Relaxed crystal structures

CaPt2AuO6 (Cmmm), relaxed in r2SCAN:
{"group": "Cmmm", "cell": {"a": 7.213, "b": 10.245, "c": 3.334}, "sites": [["Ca", "2a", 0, 0, 0], ["Pt", "4f", 0.25, 0.25, 0.5], ["Au", "2b", 0.5, 0, 0], ["O", "4j", 0, 0.1605, 0.5], ["O", "8p", 0.2056, 0.3661, 0]]}

CaPd2PtO6 (Cmmm), relaxed in r2SCAN:
{"group": "Cmmm", "cell": {"a": 7.192, "b": 10.165, "c": 3.21}, "sites": [["Ca", "2a", 0, 0, 0], ["Pd", "4f", 0.25, 0.25, 0.5], ["Pt", "2b", 0.5, 0, 0], ["O", "4j", 0, 0.1638, 0.5], ["O", "8p", 0.2038, 0.3712, 0]]}

CaPtRh2O6 (Cmmm), relaxed in r2SCAN:
{"group": "Cmmm", "cell": {"a": 7.174, "b": 10.166, "c": 3.172}, "sites": [["Ca", "2a", 0, 0, 0], ["Rh", "4f", 0.25, 0.25, 0.5], ["Pt", "2b", 0.5, 0, 0], ["O", "4j", 0, 0.1684, 0.5], ["O", "8p", 0.2005, 0.3685, 0]]}

CaPtIr2O6 (Cmmm), relaxed in r2SCAN:
{"group": "Cmmm", "cell": {"a": 7.189, "b": 10.131, "c": 3.235}, "sites": [["Ca", "2a", 0, 0, 0], ["Ir", "4f", 0.25, 0.25, 0.5], ["Pt", "2b", 0.5, 0, 0], ["O", "4j", 0, 0.167, 0.5], ["O", "8p", 0.201, 0.366, 0]]}

LaPtIr2O6 (Cmmm), relaxed in r2SCAN:
{"group": "Cmmm", "cell": {"a": 7.296, "b": 10.169, "c": 3.358}, "sites": [["La", "2a", 0, 0, 0], ["Ir", "4f", 0.25, 0.25, 0.5], ["Pt", "2b", 0.5, 0, 0], ["O", "4j", 0, 0.1675, 0.5], ["O", "8p", 0.2011, 0.3647, 0]]}

Pt3AuO6 (Cmmm), relaxed in r2SCAN:
{"group": "Cmmm", "cell": {"a": 7.305, "b": 10.349, "c": 3.125}, "sites": [["Au", "2a", 0, 0, 0], ["Pt", "4f", 0.25, 0.25, 0.5], ["Pt", "2b", 0.5, 0, 0], ["O", "4j", 0, 0.1617, 0.5], ["O", "8p", 0.1988, 0.3686, 0]]}

TlPt3O6 (Cmmm), relaxed in PBEsol:
{"group": "Cmmm", "cell": {"a": 7.113, "b": 10.13, "c": 3.382}, "sites": [["Tl", "2a", 0, 0, 0], ["Pt", "4f", 0.25, 0.25, 0.5], ["Pt", "2b", 0.5, 0, 0], ["O", "4j", 0, 0.1628, 0.5], ["O", "8p", 0.2026, 0.3672, 0]]}

NaPd2PtO6 (Cmmm), relaxed in r2SCAN:
{"group": "Cmmm", "cell": {"a": 7.181, "b": 10.392, "c": 3.039}, "sites": [["Na", "2a", 0, 0, 0], ["Pd", "4f", 0.25, 0.25, 0.5], ["Pt", "2b", 0.5, 0, 0], ["O", "4j", 0, 0.1742, 0.5], ["O", "8p", 0.2044, 0.3736, 0]]}

YPt3O6 (Cmmm), relaxed in PBEsol:
{"group": "Cmmm", "cell": {"a": 7.012, "b": 9.986, "c": 3.465}, "sites": [["Y", "2a", 0, 0, 0], ["Pt", "4f", 0.25, 0.25, 0.5], ["Pt", "2b", 0.5, 0, 0], ["O", "4j", 0, 0.1502, 0.5], ["O", "8p", 0.2111, 0.3685, 0]]}

SrPt2AuO6 (Cmmm), relaxed in r2SCAN:
{"group": "Cmmm", "cell": {"a": 7.34, "b": 10.536, "c": 3.311}, "sites": [["Sr", "2a", 0, 0, 0], ["Pt", "4f", 0.25, 0.25, 0.5], ["Au", "2b", 0.5, 0, 0], ["O", "4j", 0, 0.1708, 0.5], ["O", "8p", 0.2013, 0.364, 0]]}

NaPt3O6 (Cmmm), relaxed in PBEsol:
{"group": "Cmmm", "cell": {"a": 7.16, "b": 10.325, "c": 3.105}, "sites": [["Na", "2a", 0, 0, 0], ["Pt", "4f", 0.25, 0.25, 0.5], ["Pt", "2b", 0.5, 0, 0], ["O", "4j", 0, 0.1722, 0.5], ["O", "8p", 0.2048, 0.3711, 0]]}

LiPt3O6 (Cmmm), relaxed in r2SCAN:
{"group": "Cmmm", "cell": {"a": 7.126, "b": 10.179, "c": 3.102}, "sites": [["Li", "2a", 0, 0, 0], ["Pt", "4f", 0.25, 0.25, 0.5], ["Pt", "2b", 0.5, 0, 0], ["O", "4j", 0, 0.1642, 0.5], ["O", "8p", 0.2075, 0.3718, 0]]}

YPtRh2O6 (Cmmm), relaxed in r2SCAN:
{"group": "Cmmm", "cell": {"a": 7.16, "b": 10.011, "c": 3.268}, "sites": [["Y", "2a", 0, 0, 0], ["Rh", "4f", 0.25, 0.25, 0.5], ["Pt", "2b", 0.5, 0, 0], ["O", "4j", 0, 0.1559, 0.5], ["O", "8p", 0.2058, 0.3693, 0]]}

LaPtRh2O6 (Cmmm), relaxed in r2SCAN:
{"group": "Cmmm", "cell": {"a": 7.276, "b": 10.19, "c": 3.313}, "sites": [["La", "2a", 0, 0, 0], ["Rh", "4f", 0.25, 0.25, 0.5], ["Pt", "2b", 0.5, 0, 0], ["O", "4j", 0, 0.1679, 0.5], ["O", "8p", 0.1997, 0.3668, 0]]}

KPtIr2O6 (Cmmm), relaxed in PBEsol:
{"group": "Cmmm", "cell": {"a": 7.216, "b": 10.49, "c": 3.141}, "sites": [["K", "2a", 0, 0, 0], ["Ir", "4f", 0.25, 0.25, 0.5], ["Pt", "2b", 0.5, 0, 0], ["O", "4j", 0, 0.1902, 0.5], ["O", "8p", 0.1952, 0.3648, 0]]}

NaPtIr2O6 (Cmmm), relaxed in PBEsol:
{"group": "Cmmm", "cell": {"a": 7.125, "b": 10.246, "c": 3.142}, "sites": [["Na", "2a", 0, 0, 0], ["Ir", "4f", 0.25, 0.25, 0.5], ["Pt", "2b", 0.5, 0, 0], ["O", "4j", 0, 0.1781, 0.5], ["O", "8p", 0.1969, 0.3655, 0]]}

RbPtIr2O6 (Cmmm), relaxed in r2SCAN:
{"group": "Cmmm", "cell": {"a": 7.284, "b": 10.753, "c": 3.148}, "sites": [["Rb", "2a", 0, 0, 0], ["Ir", "4f", 0.25, 0.25, 0.5], ["Pt", "2b", 0.5, 0, 0], ["O", "4j", 0, 0.1978, 0.5], ["O", "8p", 0.1934, 0.3635, 0]]}
